Relaxed point defects in HfSn4O10 (Cmmm)

Each is one defect in a periodic cell, named by the atoms that it adds and removes. Nearby atoms may have rearranged, and its site needn't be the most stable one. Unless it was free, the lattice is the bulk crystal's, which may come from another functional.

One O vacancy (Hf8O79Sn32, charge +2), loosely relaxed in r2SCAN:
119
Lattice="-6.7578 0 6.4065 6.7578 0 6.4065 -3.3789 16.8975 0" pbc="T T T"
Hf -3.377 16.865 0.005
O -1.317 0.055 1.6
O -2.153 3.385 1.6
Sn -0.189 3.399 1.601
O -1.307 6.701 1.601
O -2.077 10.116 1.601
Sn -3.385 13.489 1.6
O -1.319 13.544 1.601
O -2.063 16.871 1.6
O 0.138 2.101 3.132
O 0.133 4.689 3.14
O -3.407 1.34 3.196
Sn -3.444 3.381 3.174
O -3.395 5.428 3.196
Sn 0.013 6.78 3.195
O -3.382 8.054 3.201
O -0.011 8.825 3.204
Sn -3.391 10.125 3.203
O -0.007 11.452 3.201
O -3.385 12.186 3.202
Sn -0.007 13.517 3.203
O -3.389 14.82 3.204
O 0.006 15.611 3.211
Hf -3.377 16.865 3.196
O -1.964 3.38 4.646
O 1.303 0.036 4.803
O -1.32 0.063 4.792
O -4.629 3.392 4.827
Sn 0.092 3.395 4.767
O 2.13 3.392 4.78
O -5.446 6.717 4.806
Sn -3.383 6.75 4.792
O -1.314 6.697 4.79
O 1.312 6.718 4.802
Sn 3.375 6.751 4.816
Sn -6.768 10.142 4.804
O -4.701 10.113 4.807
O -2.077 10.114 4.805
Sn -0.01 10.142 4.805
O 2.057 10.113 4.801
O -5.451 13.524 4.805
Sn -3.386 13.486 4.807
O -1.32 13.533 4.803
O 1.307 13.524 4.803
Hf -6.768 16.895 4.787
Hf -0.01 16.894 4.82
Sn -3.139 3.377 6.245
O 3.353 1.34 6.411
O -3.411 1.393 6.433
O -0.04 2.104 6.39
Sn 3.313 3.381 6.435
O -0.044 4.686 6.388
O -3.408 5.375 6.425
O 3.363 5.428 6.411
Sn -6.744 6.78 6.414
Sn -0.003 6.767 6.401
O -3.37 8.028 6.395
O 3.375 8.054 6.408
O -6.769 8.825 6.404
O -0.009 8.816 6.402
Sn -3.389 10.118 6.405
Sn 3.367 10.126 6.405
O -0.011 11.446 6.409
O -6.764 11.452 6.407
O -3.384 12.184 6.411
O 3.373 12.186 6.405
Sn -6.765 13.517 6.405
Sn -0.006 13.51 6.405
O -3.393 14.828 6.401
O 3.368 14.82 6.403
O -6.752 15.611 6.397
O -0.004 15.595 6.397
Hf -3.39 16.884 6.405
O -6.624 2.101 6.474
O -6.624 4.688 6.468
O -1.322 0.044 8.007
O 1.298 0.028 8.007
O -2.147 3.395 8.007
Sn -0.014 3.4 8.007
O 2.013 3.392 8.008
O -1.318 6.712 8.007
O 1.303 6.722 8.007
O -5.426 6.775 8.008
Sn -3.372 6.757 8.007
Sn 3.373 6.763 8.008
Sn -6.767 10.142 8.008
O -4.698 10.099 8.008
O -2.078 10.095 8.007
Sn -0.009 10.131 8.008
O 2.056 10.116 8.007
O -5.453 13.54 8.007
Sn -3.386 13.497 8.007
O -1.32 13.54 8.007
O 1.307 13.533 8.008
Hf -6.764 16.877 8.007
Hf -0.012 16.89 8.007
O -3.409 1.393 9.582
O -0.041 2.104 9.624
O -0.046 4.686 9.626
O -3.408 5.375 9.589
Sn -0.003 6.768 9.613
O -3.368 8.028 9.619
O -0.01 8.816 9.614
Sn -3.389 10.119 9.61
O -0.011 11.446 9.606
O -3.384 12.184 9.603
Sn -0.007 13.51 9.609
O -3.393 14.828 9.613
O -0.005 15.595 9.617
Hf -3.389 16.884 9.61
Sn -3.14 3.377 9.766
O 1.303 0.036 11.212
O -1.32 0.063 11.222
Sn 0.092 3.395 11.247
O -1.314 6.696 11.225
O -2.077 10.114 11.209
Sn -3.386 13.486 11.207
O -1.32 13.534 11.211
O -1.966 3.382 11.367

One O vacancy (Hf8O79Sn32, charge +1, atomic moments summing to 0.6 μB), loosely relaxed in r2SCAN:
119
Lattice="-6.7578 0 6.4065 6.7578 0 6.4065 -3.3789 16.8975 0" pbc="T T T"
Hf -3.375 16.872 0.002
O -1.311 0.027 1.601
O -2.087 3.384 1.601
Sn -0.08 3.393 1.6
O -1.303 6.721 1.601
O -2.077 10.127 1.601
Sn -3.386 13.49 1.6
O -1.321 13.532 1.601
O -2.067 16.866 1.601
O -3.384 1.327 3.198
O 0.079 2.086 3.173
Sn -3.394 3.379 3.194
O 0.089 4.696 3.175
O -3.377 5.435 3.2
Sn 0.014 6.777 3.2
O -3.375 8.061 3.2
O -0.014 8.83 3.205
Sn -3.391 10.128 3.202
O -0.009 11.453 3.201
O -3.386 12.187 3.202
Sn -0.007 13.514 3.204
O -3.39 14.815 3.204
O 0.006 15.584 3.214
Hf -3.375 16.872 3.2
O -1.314 0.035 4.798
O 1.309 0.007 4.805
O -4.664 3.385 4.805
O -2.026 3.377 4.764
Sn 0.043 3.393 4.795
O 2.093 3.385 4.802
O -5.44 6.748 4.803
O -1.308 6.72 4.797
O 1.318 6.748 4.805
Sn -3.376 6.756 4.798
Sn 3.382 6.756 4.81
Sn -6.769 10.144 4.803
O -4.703 10.125 4.804
O -2.078 10.129 4.804
Sn -0.011 10.144 4.806
O 2.055 10.125 4.803
O -5.451 13.511 4.803
Sn -3.387 13.49 4.806
O -1.322 13.522 4.804
O 1.307 13.511 4.805
Hf -6.762 16.896 4.796
Hf -0.004 16.896 4.812
O -3.408 1.337 6.428
O 3.374 1.327 6.41
O -6.678 2.086 6.435
O -0.004 2.085 6.401
Sn -3.296 3.376 6.358
Sn 3.364 3.379 6.413
O -6.668 4.696 6.433
O -0.009 4.698 6.4
O -3.406 5.424 6.42
O 3.381 5.435 6.407
Sn -6.744 6.777 6.408
Sn 0.005 6.767 6.405
O -3.369 8.057 6.397
O 3.383 8.061 6.407
O -6.771 8.83 6.404
O -0.009 8.824 6.403
Sn -3.391 10.129 6.405
Sn 3.366 10.128 6.406
O -6.766 11.452 6.407
O -0.012 11.451 6.409
O -3.387 12.188 6.41
O 3.372 12.187 6.405
Sn -6.765 13.514 6.404
Sn -0.008 13.514 6.406
O -3.391 14.822 6.402
O 3.367 14.815 6.404
O -6.752 15.584 6.394
O 0.001 15.585 6.4
Hf -3.382 16.89 6.406
O -1.316 0.015 8.007
O 1.309 0.007 8.007
O -2.076 3.384 8.007
Sn 0.019 3.394 8.007
O 2.063 3.388 8.007
O -1.311 6.74 8.007
O 1.316 6.744 8.007
O -5.433 6.785 8.007
Sn -3.372 6.771 8.007
Sn 3.383 6.758 8.007
Sn -6.768 10.142 8.008
O -4.702 10.115 8.007
O -2.078 10.117 8.007
Sn -0.011 10.136 8.007
O 2.055 10.124 8.007
O -5.453 13.525 8.007
Sn -3.388 13.501 8.007
O -1.322 13.532 8.007
O 1.306 13.522 8.008
Hf -6.759 16.871 8.007
Hf -0.003 16.892 8.007
O -3.408 1.337 9.587
O -0.003 2.084 9.613
O -0.009 4.698 9.614
O -3.405 5.424 9.594
Sn 0.005 6.767 9.609
O -3.368 8.057 9.616
O -0.009 8.824 9.612
Sn -3.391 10.129 9.609
O -0.012 11.451 9.606
O -3.387 12.188 9.604
Sn -0.008 13.514 9.609
O -3.391 14.822 9.613
O 0.001 15.585 9.615
Hf -3.382 16.89 9.608
Sn -3.296 3.376 9.656
O -1.314 0.035 11.216
O 1.309 0.007 11.21
Sn 0.043 3.393 11.219
O -1.308 6.72 11.217
O -2.078 10.129 11.21
Sn -3.387 13.49 11.208
O -1.323 13.522 11.21
O -2.026 3.378 11.25

One Hf vacancy (Hf7O80Sn32, charge -4), loosely relaxed in r2SCAN:
119
Lattice="-6.7578 0 6.4065 6.7578 0 6.4065 -3.3789 16.8975 0" pbc="T T T"
O -1.32 0.001 1.602
Sn 0.018 3.396 1.602
O -2.05 3.463 1.602
O -1.305 6.812 1.602
O -2.067 10.083 1.602
O -1.327 13.386 1.602
Sn -3.374 13.502 1.601
O -2.132 16.895 1.601
Hf 0.098 0 3.171
O -3.377 1.347 3.184
O 0.013 2.123 3.211
Sn -3.371 3.358 3.208
O 0.013 4.748 3.193
O -3.372 5.471 3.189
Sn 0.009 6.774 3.203
O -3.377 8.07 3.206
O 0.002 8.828 3.21
Sn -3.382 10.124 3.203
O -0.004 11.42 3.2
O -3.374 12.149 3.192
Sn -0.006 13.514 3.202
O -3.377 14.774 3.211
O 0.001 15.434 3.404
Hf 3.38 0 4.659
O -1.299 0 4.775
O 1.301 -0.001 4.834
Sn 0.007 3.417 4.805
O -4.702 3.552 4.78
O -2.041 3.552 4.78
O 2.055 3.552 4.83
Sn -3.373 6.74 4.8
Sn 3.384 6.74 4.81
O -5.439 6.799 4.802
O -1.308 6.801 4.803
O 1.319 6.799 4.808
O -4.696 10.099 4.802
O -2.069 10.097 4.807
O 2.062 10.099 4.807
Sn -6.761 10.156 4.8
Sn -0.003 10.156 4.81
O -5.432 13.343 4.78
O -1.336 13.345 4.83
O 1.326 13.344 4.83
Sn -3.384 13.48 4.805
Hf -3.378 -0.001 4.951
O -3.377 1.464 6.207
O -6.755 15.434 6.206
Hf -6.66 0 6.439
Hf -0.097 0 6.438
O 3.381 1.347 6.426
O -6.745 2.123 6.398
O 0 2.123 6.398
Sn -3.371 3.384 6.407
Sn 3.387 3.358 6.402
O -6.745 4.748 6.417
O -0.003 4.747 6.418
O -3.373 5.478 6.41
O 3.386 5.471 6.42
Sn -6.749 6.774 6.406
Sn 0.005 6.772 6.407
O -3.379 8.069 6.4
O 3.38 8.07 6.403
O -6.756 8.828 6.4
O 0.001 8.827 6.404
Sn -3.386 10.123 6.407
Sn 3.376 10.124 6.407
O -6.762 11.42 6.41
O -0.005 11.427 6.421
O -3.389 12.149 6.417
O 3.383 12.149 6.418
Sn -6.764 13.515 6.408
Sn -0.005 13.54 6.402
O -3.389 14.774 6.398
O 3.38 14.774 6.398
O 0 15.55 6.427
O -1.244 0.001 8.008
O 1.321 -0.002 8.008
Hf 3.38 0 8.008
Sn -0.004 3.395 8.008
O -4.693 3.512 8.008
O -2.051 3.511 8.008
O 2.064 3.466 8.008
O -5.437 6.813 8.008
Sn -3.374 6.759 8.008
O -1.31 6.814 8.008
O 1.317 6.808 8.008
Sn 3.384 6.757 8.008
Sn -6.761 10.138 8.008
O -4.698 10.085 8.008
O -2.071 10.086 8.008
Sn -0.004 10.139 8.009
O 2.064 10.089 8.008
O -5.442 13.385 8.008
O -1.327 13.434 8.008
O 1.316 13.431 8.008
Sn -3.395 13.502 8.008
Hf -0.096 0 9.578
O 0 2.123 9.618
Sn -3.371 3.384 9.609
O -0.002 4.747 9.599
O -3.373 5.477 9.607
Sn 0.005 6.772 9.609
O -3.379 8.069 9.616
O 0.001 8.827 9.613
Sn -3.386 10.123 9.61
O -0.005 11.427 9.596
O -3.389 12.149 9.599
Sn -0.006 13.541 9.615
O -3.389 14.774 9.618
O 0 15.55 9.589
O -3.379 1.464 9.81
O -1.299 0 11.24
O 1.301 -0.001 11.183
Sn 0.007 3.417 11.212
O -2.041 3.552 11.236
O -1.308 6.801 11.213
O -2.069 10.097 11.21
O -1.335 13.345 11.187
Sn -3.384 13.48 11.212

One Hf vacancy (Hf7O80Sn32, charge -3, atomic moments summing to 0.8 μB), loosely relaxed in r2SCAN:
119
Lattice="-6.7578 0 6.4065 6.7578 0 6.4065 -3.3789 16.8975 0" pbc="T T T"
O -1.319 0.001 1.602
O -2.051 3.444 1.602
Sn 0.015 3.391 1.602
O -1.305 6.8 1.602
O -2.067 10.092 1.602
O -1.325 13.411 1.602
Sn -3.377 13.504 1.602
O -2.137 16.895 1.602
Hf 0.08 0 3.178
O -3.376 1.341 3.186
O 0.009 2.113 3.212
Sn -3.37 3.361 3.207
O 0.011 4.736 3.194
O -3.371 5.463 3.192
Sn 0.009 6.769 3.204
O -3.378 8.07 3.204
O 0.002 8.824 3.211
Sn -3.383 10.126 3.202
O -0.004 11.419 3.199
O -3.377 12.16 3.194
Sn -0.007 13.495 3.2
O -3.381 14.784 3.211
O 0.001 15.441 3.395
Hf 3.38 -0.001 4.686
O -1.302 0 4.783
O 1.304 -0.001 4.828
Sn 0.007 3.413 4.805
O -4.697 3.519 4.787
O -2.045 3.518 4.788
O 2.061 3.517 4.822
Sn -3.373 6.747 4.799
Sn 3.385 6.747 4.81
O -5.438 6.789 4.802
O -1.307 6.791 4.804
O 1.319 6.788 4.808
O -4.697 10.109 4.802
O -2.07 10.107 4.806
O 2.061 10.109 4.808
Sn -6.762 10.15 4.799
Sn -0.004 10.15 4.811
O -5.437 13.378 4.788
O -1.332 13.38 4.822
O 1.321 13.379 4.822
Sn -3.384 13.484 4.805
Hf -3.378 0 4.925
O -3.377 1.455 6.216
O -6.755 15.442 6.216
Hf -6.678 0 6.431
Hf -0.078 0.001 6.431
O 3.382 1.341 6.424
O -6.749 2.113 6.398
O 0.004 2.114 6.398
Sn -3.37 3.402 6.41
Sn 3.387 3.361 6.403
O -6.747 4.736 6.416
O 0 4.737 6.416
O -3.373 5.479 6.411
O 3.387 5.463 6.417
Sn -6.748 6.769 6.406
Sn 0.006 6.771 6.408
O -3.379 8.074 6.398
O 3.38 8.07 6.405
O -6.756 8.824 6.399
O 0 8.827 6.405
Sn -3.386 10.128 6.406
Sn 3.375 10.126 6.408
O -6.762 11.419 6.411
O -0.006 11.434 6.417
O -3.388 12.161 6.416
O 3.381 12.16 6.416
Sn -6.765 13.496 6.41
Sn -0.006 13.536 6.403
O -3.385 14.784 6.398
O 3.376 14.784 6.398
O -0.001 15.556 6.424
O -1.239 0.002 8.009
Hf 3.38 0 8.009
Sn 0 3.393 8.008
O 2.067 3.448 8.008
O -4.69 3.487 8.008
O -2.052 3.486 8.008
O -5.437 6.804 8.008
Sn -3.374 6.77 8.008
O -1.31 6.806 8.008
O 1.318 6.798 8.008
Sn 3.385 6.755 8.008
Sn -6.761 10.127 8.008
O -4.698 10.093 8.008
O -2.072 10.097 8.008
Sn -0.005 10.142 8.009
O 2.062 10.1 8.008
O -5.445 13.41 8.009
O 1.314 13.449 8.008
Sn -3.392 13.506 8.008
O -1.325 13.453 8.008
O -2.058 16.896 8.008
Hf -0.078 0 9.585
O 0.004 2.113 9.618
Sn -3.37 3.401 9.606
O 0 4.737 9.601
O -3.373 5.478 9.605
Sn 0.006 6.771 9.608
O -3.379 8.074 9.618
O 0 8.827 9.611
Sn -3.386 10.128 9.611
O -0.006 11.434 9.599
O -3.388 12.161 9.6
Sn -0.006 13.536 9.614
O -3.386 14.784 9.619
O -0.001 15.556 9.592
O -3.378 1.454 9.8
O -1.302 0 11.234
O 1.304 -0.001 11.189
Sn 0.007 3.413 11.211
O -2.046 3.517 11.228
O -1.307 6.791 11.212
O -2.07 10.107 11.211
O -1.331 13.38 11.195
Sn -3.384 13.484 11.212

One Sn vacancy (Hf8O80Sn31, charge -4), loosely relaxed in r2SCAN:
119
Lattice="-6.7578 0 6.4065 6.7578 0 6.4065 -3.3789 16.8975 0" pbc="T T T"
O -2.134 3.345 1.601
O -1.316 6.885 1.601
O -2.065 10.16 1.602
O -1.318 13.447 1.602
Sn -3.382 13.508 1.602
O -2.054 16.846 1.603
O -4.696 16.854 1.602
Hf 0.005 0.084 3.203
O -3.387 1.266 3.235
Sn -3.317 3.382 3.187
O -3.378 5.491 3.212
Sn 0.001 6.734 3.204
O -3.377 8.105 3.193
O 0.003 8.837 3.207
Sn -3.38 10.137 3.203
O -0.005 11.436 3.207
O -3.379 12.179 3.21
Sn -0.005 13.5 3.2
O -3.384 14.784 3.201
O -0.003 15.528 3.175
O -0.008 4.805 3.327
O 0.007 1.941 3.464
Sn 0.005 3.442 4.734
O -4.664 3.404 4.758
Sn -3.376 6.782 4.805
Sn 3.382 6.781 4.805
O -5.427 6.899 4.777
O -1.324 6.903 4.835
O 1.33 6.897 4.832
Sn -6.759 10.114 4.804
O -2.067 10.148 4.809
Sn -0.002 10.113 4.806
O -4.696 10.151 4.803
O 2.062 10.151 4.807
O -5.449 13.473 4.809
Sn -3.382 13.525 4.804
O -1.314 13.476 4.808
O 1.309 13.473 4.801
O -4.7 16.756 4.833
O -2.048 16.753 4.832
Hf -6.753 16.857 4.806
Hf 0.005 16.857 4.804
O -2.084 3.399 4.855
O 2.093 3.405 4.851
O -6.748 1.942 6.145
O -6.757 4.806 6.283
Hf 0.006 0.046 6.396
Hf -6.752 0.083 6.408
O -3.365 1.264 6.379
O 3.37 1.266 6.375
O 0.008 2.071 6.404
Sn -3.432 3.381 6.427
Sn 3.439 3.382 6.423
O 0.004 4.732 6.414
O -3.367 5.491 6.397
O 3.38 5.491 6.398
Sn -6.756 6.735 6.406
Sn 0.005 6.759 6.406
O -3.382 8.105 6.418
O 3.381 8.105 6.416
O -6.754 8.837 6.404
O 0.002 8.847 6.425
Sn -3.386 10.137 6.407
Sn 3.377 10.137 6.407
O -6.762 11.436 6.403
O -0.003 11.446 6.398
O -3.381 12.184 6.399
O 3.379 12.179 6.4
Sn -6.763 13.5 6.41
Sn -0.001 13.509 6.409
O -3.378 14.796 6.425
O 3.375 14.782 6.409
O -6.761 15.528 6.435
O 0.009 15.533 6.437
Hf -3.39 0.021 8.009
Hf 3.398 0.031 8.009
O -4.616 3.357 8.008
O -2.017 3.375 8.008
Sn 0.006 3.391 8.009
O 2.029 3.383 8.009
Sn -3.395 6.755 8.008
O -1.316 6.819 8.008
O 1.324 6.815 8.008
Sn 3.402 6.757 8.008
O -5.437 6.88 8.009
Sn -6.76 10.113 8.008
Sn -0.002 10.149 8.009
O -4.696 10.17 8.009
O -2.069 10.169 8.008
O 2.063 10.164 8.008
O -5.445 13.448 8.008
O -1.317 13.449 8.008
O 1.311 13.44 8.008
Sn -3.382 13.5 8.008
O -4.689 16.865 8.008
O -2.06 16.864 8.009
Hf 0.005 0.045 9.621
O -3.363 1.264 9.638
O 0.007 2.07 9.614
Sn -3.431 3.38 9.59
O 0.003 4.732 9.602
O -3.366 5.491 9.619
Sn 0.005 6.759 9.61
O -3.381 8.105 9.598
O 0.001 8.847 9.592
Sn -3.386 10.137 9.61
O -0.003 11.446 9.619
O -3.381 12.184 9.617
Sn -0.001 13.509 9.608
O -3.379 14.796 9.592
O 0.01 15.533 9.58
O -2.083 3.4 11.162
O -1.324 6.902 11.182
O -2.067 10.148 11.208
Sn -3.382 13.525 11.212
O -1.314 13.476 11.209
O -4.699 16.757 11.184
O -2.049 16.753 11.184
Sn 0.006 3.444 11.281

One Sn vacancy (Hf8O80Sn31, charge -3, atomic moments summing to 0.8 μB), loosely relaxed in r2SCAN:
119
Lattice="-6.7578 0 6.4065 6.7578 0 6.4065 -3.3789 16.8975 0" pbc="T T T"
O -2.111 3.347 1.601
O -1.316 6.861 1.601
O -2.066 10.147 1.602
Sn -3.382 13.512 1.602
O -1.316 13.459 1.602
O -4.698 16.86 1.602
O -2.053 16.854 1.602
Hf 0.004 0.079 3.2
O -3.382 1.289 3.227
Sn -3.334 3.387 3.197
O -3.372 5.482 3.205
Sn 0.003 6.748 3.2
O -3.38 8.096 3.198
O 0.003 8.834 3.206
Sn -3.382 10.137 3.203
O -0.004 11.439 3.207
O -3.379 12.18 3.207
Sn -0.006 13.506 3.201
O -3.382 14.79 3.203
O -0.002 15.543 3.181
O -0.003 4.781 3.284
O 0.006 1.951 3.445
Sn 0.006 3.421 4.742
O -4.67 3.421 4.773
O -2.078 3.416 4.84
O 2.087 3.421 4.836
Sn -3.375 6.775 4.805
Sn 3.382 6.775 4.805
O -5.43 6.857 4.787
O -1.32 6.863 4.824
O 1.327 6.857 4.822
Sn -6.759 10.121 4.804
O -4.696 10.143 4.804
O -2.067 10.14 4.807
Sn -0.002 10.12 4.806
O 2.062 10.143 4.806
O -5.449 13.48 4.809
Sn -3.382 13.523 4.803
O -1.314 13.484 4.808
O 1.308 13.48 4.801
O -4.701 16.777 4.832
O -2.048 16.774 4.832
Hf -6.754 16.866 4.806
Hf 0.004 16.865 4.804
O -6.751 1.951 6.164
O -6.757 4.781 6.325
Hf 0.005 0.034 6.397
Hf -6.753 0.079 6.41
O -3.37 1.288 6.386
O 3.376 1.289 6.384
O 0.008 2.075 6.409
Sn -3.416 3.387 6.418
Sn 3.423 3.386 6.413
O 0.004 4.722 6.409
O -3.373 5.483 6.404
O 3.386 5.482 6.404
Sn -6.755 6.747 6.409
Sn 0.006 6.757 6.407
O -3.378 8.096 6.412
O 3.378 8.096 6.411
O -6.754 8.834 6.404
O 0.002 8.838 6.419
Sn -3.385 10.137 6.406
Sn 3.376 10.137 6.407
O -6.762 11.439 6.404
O -0.003 11.444 6.401
O -3.38 12.185 6.399
O 3.379 12.18 6.402
Sn -6.763 13.506 6.409
Sn -0.001 13.51 6.408
O -3.379 14.8 6.423
O 3.375 14.79 6.407
O -6.76 15.543 6.43
O 0.008 15.545 6.431
Hf -3.388 0.015 8.008
Hf 3.396 0.019 8.009
O -4.645 3.358 8.008
O -2.033 3.381 8.008
Sn 0.006 3.391 8.008
O 2.046 3.387 8.009
Sn -3.387 6.765 8.008
O -1.313 6.804 8.008
O 1.322 6.799 8.008
Sn 3.394 6.766 8.008
O -5.436 6.857 8.008
Sn -6.76 10.122 8.008
Sn -0.002 10.143 8.009
O -4.695 10.157 8.008
O -2.069 10.156 8.008
O 2.062 10.151 8.008
O -5.447 13.46 8.008
Sn -3.382 13.5 8.008
O -1.316 13.461 8.008
O 1.31 13.453 8.008
O -4.689 16.875 8.008
O -2.06 16.873 8.008
Hf 0.005 0.033 9.62
O -3.369 1.288 9.631
O 0.007 2.075 9.608
Sn -3.415 3.387 9.598
O 0.004 4.722 9.608
O -3.373 5.483 9.612
Sn 0.006 6.757 9.61
O -3.378 8.096 9.604
O 0.002 8.838 9.598
Sn -3.385 10.137 9.611
O -0.003 11.445 9.616
O -3.381 12.185 9.617
Sn -0.001 13.51 9.608
O -3.379 14.801 9.593
O 0.008 15.545 9.586
O -2.078 3.416 11.177
O -1.32 6.862 11.192
O -2.067 10.14 11.209
Sn -3.382 13.523 11.214
O -1.314 13.484 11.209
O -4.701 16.777 11.185
O -2.048 16.774 11.185
Sn 0.006 3.421 11.274

One interstitial O atom (Hf8O81Sn32, charge -2), loosely relaxed in r2SCAN:
121
Lattice="-6.7578 0 6.4065 6.7578 0 6.4065 -3.3789 16.8975 0" pbc="T T T"
O -1.293 0.055 1.561
Sn -0.014 3.409 1.602
O -2.076 3.453 1.614
O -1.322 6.792 1.605
O -2.087 10.112 1.603
Sn -3.395 13.519 1.597
O -1.333 13.465 1.603
O -2.077 16.607 1.743
O -3.389 1.349 3.231
O -0.005 2.092 3.203
Sn -3.38 3.4 3.209
O 0.002 4.731 3.201
O -3.391 5.464 3.198
Sn -0.006 6.783 3.203
O -3.392 8.067 3.222
O -0.014 8.841 3.206
Sn -3.402 10.132 3.208
O -0.025 11.457 3.208
O -3.397 12.173 3.204
Sn -0.023 13.555 3.203
O -3.417 14.764 3.209
O -0.014 15.596 3.215
Hf -3.404 16.864 3.208
O -4.728 16.642 4.689
O 1.259 0.048 4.849
Hf 3.364 0.016 4.802
O -4.692 3.409 4.81
O -2.065 3.441 4.8
Sn 0.008 3.412 4.803
O 2.069 3.453 4.795
Sn -3.386 6.714 4.825
O -5.456 6.784 4.805
O -1.316 6.783 4.804
O 1.306 6.792 4.805
Sn 3.371 6.776 4.801
O -4.716 10.122 4.81
O -2.085 10.118 4.81
O 2.044 10.119 4.806
Sn -6.779 10.155 4.802
Sn -0.02 10.158 4.806
O -5.474 13.449 4.806
Sn -3.411 13.514 4.816
O -1.338 13.495 4.808
O 1.291 13.486 4.81
Hf -3.409 0.077 4.895
Hf -6.522 0.087 6.413
Hf -0.262 0.092 6.404
O -4.545 1.119 6.416
O -2.297 1.188 6.399
O 3.365 1.357 6.405
O -6.931 2.138 6.408
O 0.148 2.139 6.407
Sn -3.373 3.13 6.408
Sn 3.378 3.389 6.408
O -6.767 4.737 6.408
O 0.005 4.737 6.407
O -3.386 5.394 6.407
O 3.373 5.472 6.407
Sn -6.765 6.78 6.408
Sn -0.009 6.78 6.408
O -3.39 8.056 6.407
O 3.365 8.081 6.407
O -6.773 8.838 6.407
O -0.015 8.84 6.407
Sn -3.402 10.124 6.407
Sn 3.356 10.14 6.407
O -6.79 11.443 6.407
O -0.021 11.455 6.407
O -3.393 12.176 6.407
O 3.357 12.183 6.407
Sn -6.78 13.517 6.408
Sn -0.025 13.538 6.406
O -3.426 14.826 6.407
O 3.38 14.825 6.406
O -6.767 15.542 6.407
O -0.016 15.588 6.406
Hf -3.411 0.072 7.929
O 1.26 0.048 7.966
Hf 3.359 0.016 8.013
O -4.693 3.419 8.004
O -2.064 3.435 8.015
Sn 0.009 3.412 8.011
O 2.07 3.451 8.021
Sn -3.386 6.713 7.989
O -5.456 6.784 8.01
O -1.317 6.782 8.011
O 1.306 6.793 8.01
Sn 3.371 6.775 8.013
O -4.716 10.122 8.005
O -2.085 10.118 8.005
O 2.044 10.118 8.009
Sn -6.779 10.155 8.012
Sn -0.02 10.158 8.009
O -5.473 13.452 8.009
Sn -3.411 13.514 7.998
O -1.337 13.494 8.005
O 1.29 13.486 8.003
O -4.73 16.652 8.121
O -3.396 1.351 9.582
O -0.006 2.093 9.612
Sn -3.382 3.4 9.605
O 0.003 4.73 9.615
O -3.388 5.464 9.617
Sn -0.006 6.783 9.611
O -3.393 8.067 9.592
O -0.015 8.841 9.609
Sn -3.402 10.132 9.606
O -0.025 11.457 9.606
O -3.397 12.174 9.61
Sn -0.023 13.555 9.611
O -3.413 14.765 9.606
O -0.015 15.597 9.596
Hf -3.407 16.864 9.604
O -2.077 16.624 11.074
Sn -0.014 3.409 11.214
O -2.077 3.451 11.2
O -1.322 6.792 11.21
O -2.087 10.114 11.211
Sn -3.396 13.518 11.217
O -1.332 13.465 11.211
O -1.292 0.054 11.254
